Relaxed surfaces of LiAlO2 (R-3m)

Miller indices refer to the conventional cell with roughly a = 2.8 Å, c = 14.2 Å. A slab's termination, or an adsorbate's site, needn't be the most stable one. Unless it was free, the lattice is the bulk crystal's, which may come from another functional.

A (10-14) slab (7 Al, 7 Li and 14 O atoms), relaxed in r2SCAN:
28
Lattice="2.7968 0 0 0 5.7194 0 0 0 26.2388" pbc="T T F"
Li 1.398 1.654 7.05
O 0 3.209 6.995
Al 1.398 4.386 7.223
O 0 5.711 7.188
Al 0 0.131 9.11
Li 0 2.96 9.137
O 1.398 4.544 9.076
O 1.398 1.417 9.2
O 0 0.205 11.026
Al 1.398 1.489 11.122
Li 1.398 4.353 11.118
O 0 2.785 11.212
O 1.398 1.565 13.029
Li 0 0 13.119
Al 0 2.86 13.119
O 1.398 4.154 13.21
O 0 2.935 15.027
Li 1.398 1.367 15.12
Al 1.398 4.231 15.116
O 0 5.515 15.213
O 1.398 4.303 17.039
Li 0 2.759 17.102
Al 0 5.589 17.128
O 1.398 1.176 17.163
Al 1.398 1.333 19.016
O 0 0.008 19.051
O 0 2.511 19.243
Li 1.398 4.065 19.189

A (10-17) slab (14 Al, 14 Li and 28 O atoms), relaxed in r2SCAN:
56
Lattice="5.5935 0 0 -1.3984 7.3636 0 0 0 24.9288" pbc="T T F"
Li 4.197 6.958 7.115
O -0.033 5.747 7.55
O 2.833 5.745 7.548
Al 1.399 4.554 7.924
Al 4.198 4.488 7.985
O 0.012 3.313 8.051
O 2.788 3.32 8.069
Li 4.147 1.916 8.593
Li 1.429 1.955 8.588
O -0.001 0.36 9.015
O 2.799 0.383 9.102
Al 0.018 6.479 9.33
Al 2.781 6.476 9.331
O 1.398 5.207 9.668
O 4.197 5.199 9.698
Li 0.009 3.72 10.19
Li 2.788 3.729 10.193
O 1.394 2.246 10.644
O 4.199 2.245 10.64
Al 0 0.969 10.895
Al 2.796 0.967 10.899
O -0.01 7.074 11.157
O 2.807 7.072 11.16
Li 1.393 5.585 11.695
Li 4.201 5.587 11.681
O 0.002 4.094 12.211
O 2.795 4.093 12.213
Al 1.396 2.822 12.468
Al 4.197 2.826 12.461
O -0.002 1.555 12.718
O 2.799 1.556 12.716
Li 1.393 0.062 13.248
Li 4.2 0.064 13.234
O 1.388 5.94 13.769
O 4.205 5.939 13.772
Al 0 4.68 14.034
Al 2.797 4.682 14.03
O 1.394 3.404 14.289
O 4.2 3.403 14.285
Li -0.009 1.929 14.739
Li 2.806 1.92 14.736
O 1.397 0.45 15.231
O 4.195 0.442 15.26
Al 1.414 6.536 15.597
Al 4.178 6.533 15.599
O 2.795 5.266 15.827
O 0.001 5.289 15.914
Li 1.447 3.733 16.336
Li 4.164 3.694 16.341
Al 1.396 1.161 16.944
O -0.012 2.336 16.878
O 2.806 2.329 16.86
Al 4.195 1.095 17.005
O -1.365 7.265 17.379
O 1.362 7.267 17.381
Li -0.002 6.054 17.813
